Relaxed surfaces of Cs3SbO (P-4m2)

Miller indices refer to the conventional cell with roughly a = 9.1 Å, c = 9.1 Å. A slab's termination, or an adsorbate's site, needn't be the most stable one. Unless it was free, the lattice is the bulk crystal's, which may come from another functional.

A (112) slab (36 Cs, 12 O and 12 Sb atoms), relaxed in r2SCAN+rVV10 with the first 26 atoms held:
60
Lattice="13.0617 0 0 0 15.9579 0 0 0 27.8426" pbc="T T F"
Sb 9.796 5.158 11.946
Cs 3.353 9.351 11.942
Cs 3.178 1.381 11.954
Cs 9.884 1.104 12.149
Sb 3.265 5.297 12.144
Cs 9.709 9.074 12.136
O 11.959 10.826 12.419
Cs 3.265 13.522 12.495
O 1.103 9.021 13.686
Cs 0 2.555 13.921
Cs 6.531 2.555 13.921
Cs 6.7 6.611 13.865
Sb 0 10.534 13.921
Sb 6.531 10.534 13.921
Cs 12.893 14.599 13.877
Cs 12.893 6.468 13.965
Cs 6.7 14.456 13.978
O 1.103 12.046 14.157
Cs 3.265 7.545 15.348
O 11.959 10.241 15.424
Cs 9.884 4.005 15.694
Cs 9.709 11.993 15.706
Sb 3.265 15.77 15.698
Cs 3.178 3.728 15.888
Cs 3.353 11.716 15.901
Sb 9.796 15.909 15.896
Cs 2.926 15.481 8.075
Cs 9.646 14.385 8.208
Cs 9.89 2.43 8.648
Cs 8.382 7.383 8.69
Sb 9.928 10.637 8.785
O 7.507 0.878 8.9
O 5.047 14.887 9.799
Cs 0.002 12.137 9.894
Cs 0.381 3.969 10.029
Cs 6.527 11.957 10.036
Sb 12.919 0.061 10.237
Cs 6.281 3.76 10.204
Sb 6.631 15.828 10.237
Cs 12.712 8.144 10.347
O 7.886 14.559 10.867
O 6.192 1.071 11.623
Cs 9.851 12.908 11.972
Cs 9.851 8.159 15.87
O 6.192 4.038 16.219
O 7.886 6.508 16.976
Cs 12.712 12.923 17.496
Cs 6.281 1.349 17.639
Sb 12.919 5.048 17.606
Sb 6.631 5.239 17.605
Cs 0.381 1.14 17.814
Cs 6.527 9.11 17.807
Cs 0.002 8.93 17.948
O 5.047 6.18 18.044
O 7.507 4.231 18.943
Sb 9.928 10.43 19.057
Cs 9.89 2.679 19.194
Cs 8.382 13.684 19.152
Cs 9.646 6.682 19.635
Cs 2.926 5.586 19.768

A (100) slab (24 Cs, 8 O and 8 Sb atoms), relaxed in r2SCAN+rVV10 with the first 24 atoms held:
40
Lattice="9.1677 0 0 0 9.236 0 0 0 34.6128" pbc="T T F"
Cs 2.3 2.49 12.693
Cs 2.3 6.745 12.693
Cs 6.868 2.251 12.932
Cs 6.868 6.985 12.932
Cs 0.549 0 15.059
Sb 4.463 0 15.059
Sb 0 4.618 15.059
Cs 4.584 4.618 15.059
Cs 6.868 2.251 17.187
Cs 6.868 6.985 17.187
Cs 2.3 2.49 17.426
Cs 2.3 6.745 17.426
O 1.061 0 18.118
Sb 0 0 19.677
Cs 4.584 0 19.677
O 8.106 1.56 19.677
Sb 4.705 4.618 19.677
Cs 8.618 4.618 19.677
O 8.106 7.676 19.677
O 1.061 0 21.237
Cs 2.3 2.49 21.929
Cs 2.3 6.745 21.929
Cs 6.868 2.251 22.168
Cs 6.868 6.985 22.168
Cs 2.148 2.372 8.493
Cs 2.148 6.864 8.493
Cs 7.981 4.618 9.732
O 8.754 1.637 9.82
O 8.754 7.599 9.82
O 2.093 0 10.249
Sb 0.195 0 10.537
Cs 4.963 0 10.495
Sb 4.442 4.618 10.512
O 8.966 0 12.38
Sb 4.582 0 24.313
Sb 9 4.618 24.275
Cs 0.895 0 24.408
Cs 3.157 4.618 25.519
Cs 6.78 2.321 26.324
Cs 6.78 6.915 26.324

A (001) slab (24 Cs, 8 O and 8 Sb atoms), relaxed in r2SCAN+rVV10 with the first 24 atoms held:
40
Lattice="9.236 0 0 0 9.236 0 0 0 34.7153" pbc="T T F"
Cs 2.251 2.49 12.789
Cs 6.985 2.49 12.789
Cs 2.251 6.745 12.789
Cs 6.985 6.745 12.789
Sb 4.618 0 14.953
Cs 0 0 15.073
Cs 4.618 4.618 15.073
Sb 0 4.618 15.194
Cs 2.49 2.251 17.358
Cs 6.745 2.251 17.358
Cs 2.49 6.985 17.358
Cs 6.745 6.985 17.358
O 0 1.56 18.596
O 0 7.676 18.596
Cs 0 4.618 19.108
Sb 0 0 19.657
Sb 4.618 4.618 19.657
Cs 4.618 0 20.207
O 1.56 0 20.719
O 7.676 0 20.719
Cs 2.251 2.49 21.957
Cs 6.985 2.49 21.957
Cs 2.251 6.745 21.957
Cs 6.985 6.745 21.957
Cs 7.052 2.336 8.57
Cs 7.052 6.9 8.57
Cs 1.339 4.618 9.416
O 0.444 1.647 9.818
O 0.444 7.589 9.818
O 7.207 0 10.364
Sb 9.115 0 10.555
Sb 4.803 4.618 10.576
Cs 4.373 0 10.827
O 0.352 0 12.379
Sb 4.557 0 24.186
Sb 0.106 4.618 24.395
Cs 8.159 0 24.753
Cs 5.928 4.618 25.401
Cs 2.379 2.273 26.258
Cs 2.379 6.963 26.258

A (210) slab (36 Cs, 12 O and 12 Sb atoms), relaxed in r2SCAN+rVV10 with the first 24 atoms held:
60
Lattice="9.1677 0 0 0 20.6523 0 0 0 28.5727" pbc="T T F"
Cs 2.3 11.171 12.015
Cs 2.3 0.896 12.118
Cs 6.868 11.492 12.122
O 8.106 5.525 12.32
Sb 0 4.13 13.018
Cs 4.584 4.13 13.018
Cs 0.549 14.457 13.018
Sb 4.463 14.457 13.018
O 8.106 2.736 13.715
Cs 2.3 7.365 13.918
Cs 6.868 17.422 13.914
Cs 2.3 17.743 14.021
Cs 6.868 7.258 14.239
O 1.061 4.828 14.413
Sb 4.705 0 15.083
Cs 8.618 0 15.083
Sb 0 10.326 15.083
Cs 4.584 10.326 15.083
O 1.061 15.824 15.753
Cs 6.868 13.394 15.928
Cs 2.3 2.91 16.145
Cs 2.3 13.287 16.249
Cs 6.868 3.231 16.252
O 8.106 17.917 16.451
Cs 8.427 0.339 8.316
Cs 5.126 10.631 8.483
Sb 8.981 12.198 9.127
O 7.053 12.392 9.178
Sb 4.848 1.956 9.315
Cs 2.466 4.84 9.527
Cs 6.851 5.138 9.69
Cs 2.217 15.325 9.666
Cs 4.137 18.954 9.873
Cs 6.934 15.161 10.004
O 0.015 10.705 10.325
O 0.245 13.603 10.424
Cs 8.945 8.161 10.975
Sb 0.127 18.432 11.003
Sb 4.678 7.958 11.189
O 1.171 3.501 11.68
Cs 6.911 0.745 11.98
Cs 4.263 16.551 16.833
Cs 0.328 6.174 16.999
Sb 0.171 16.66 17.178
Sb 4.501 6.174 17.323
O 1.527 17.45 18.242
O 8.575 15.298 18.274
Cs 7.029 8.931 18.404
Cs 6.97 19.821 18.425
Cs 2.339 20.135 18.482
Cs 2.174 9.201 18.621
Cs 8.639 12.388 18.983
Sb 9.056 2.333 19.089
Sb 4.693 13.001 19.066
Cs 4.704 2.914 19.345
O 0.056 7.411 19.474
Cs 1.969 15.421 20.286
Cs 7.328 5.769 20.422
Cs 6.713 15.683 20.382
Cs 1.923 5.738 20.454

A (301) slab (48 Cs, 16 O and 16 Sb atoms), relaxed in r2SCAN+rVV10 with the first 40 atoms held:
80
Lattice="9.236 0 0 0 29.0124 0 0 0 26.5947" pbc="T T F"
Cs 0 13.036 11.108
Sb 4.618 13.151 11.147
Sb 4.618 27.542 11.108
Cs 2.49 20.278 11.166
Cs 6.745 20.278 11.166
Cs 2.251 5.718 11.278
Cs 6.985 5.718 11.278
Cs 0 28.063 11.283
O 0 18.884 11.427
O 0 9.2 11.466
O 1.56 16.375 12.23
O 7.676 16.375 12.23
Cs 4.618 16.861 12.393
Cs 2.251 24.685 12.393
Cs 6.985 24.685 12.393
Sb 0 2.761 12.529
Cs 2.49 10.154 12.515
Cs 6.745 10.154 12.515
Cs 4.618 2.875 12.568
Sb 0 17.381 12.568
Sb 4.618 7.221 14.027
Cs 0 21.727 14.027
Sb 4.618 21.841 14.065
Cs 2.49 28.969 14.084
Cs 6.745 28.969 14.084
Cs 0 7.741 14.202
Cs 2.251 14.409 14.197
Cs 6.985 14.409 14.197
O 0 27.575 14.346
O 0 17.891 14.384
O 1.56 25.066 15.148
O 7.676 25.066 15.148
Cs 2.251 4.363 15.312
Cs 6.985 4.363 15.312
Cs 4.618 25.551 15.311
Sb 0 11.451 15.448
Cs 2.49 18.845 15.434
Cs 6.745 18.845 15.434
Cs 4.618 11.566 15.486
Sb 0 26.072 15.486
Cs 0 5.936 7.735
Cs 2.61 11.366 8.154
Cs 6.626 11.366 8.154
Cs 0 19.796 8.173
Cs 1.94 26.396 8.204
Cs 7.296 26.396 8.204
Cs 4.618 22.533 8.472
Cs 4.618 7.778 8.598
Sb 4.618 18.704 8.574
O 0 28.235 8.621
Sb 4.618 4.26 8.807
O 1.568 8.358 8.912
O 7.668 8.358 8.912
Cs 2.13 1.249 9.075
Cs 7.106 1.249 9.075
O 0 11.009 9.059
Cs 2.321 15.979 9.375
Cs 6.915 15.979 9.375
Sb 0 9.173 9.588
Sb 0 23.145 9.717
O 0 6.355 16.645
Sb 4.618 15.544 16.973
Sb 4.618 0.334 17.171
Cs 2.258 8.091 17.199
Cs 6.978 8.091 17.199
Cs 2.295 23.053 17.185
Cs 6.941 23.053 17.185
Cs 0 16.719 17.283
O 0 26.578 17.316
Cs 0 1.773 17.387
Sb 0 20.267 17.922
O 1.508 4.19 18.013
O 7.728 4.19 18.013
Sb 0 5.352 18.363
Cs 2.126 13.14 18.422
Cs 7.11 13.14 18.422
Cs 4.618 3.686 18.673
Cs 2.173 27.276 18.898
Cs 7.063 27.276 18.898
Cs 4.618 18.641 19.121
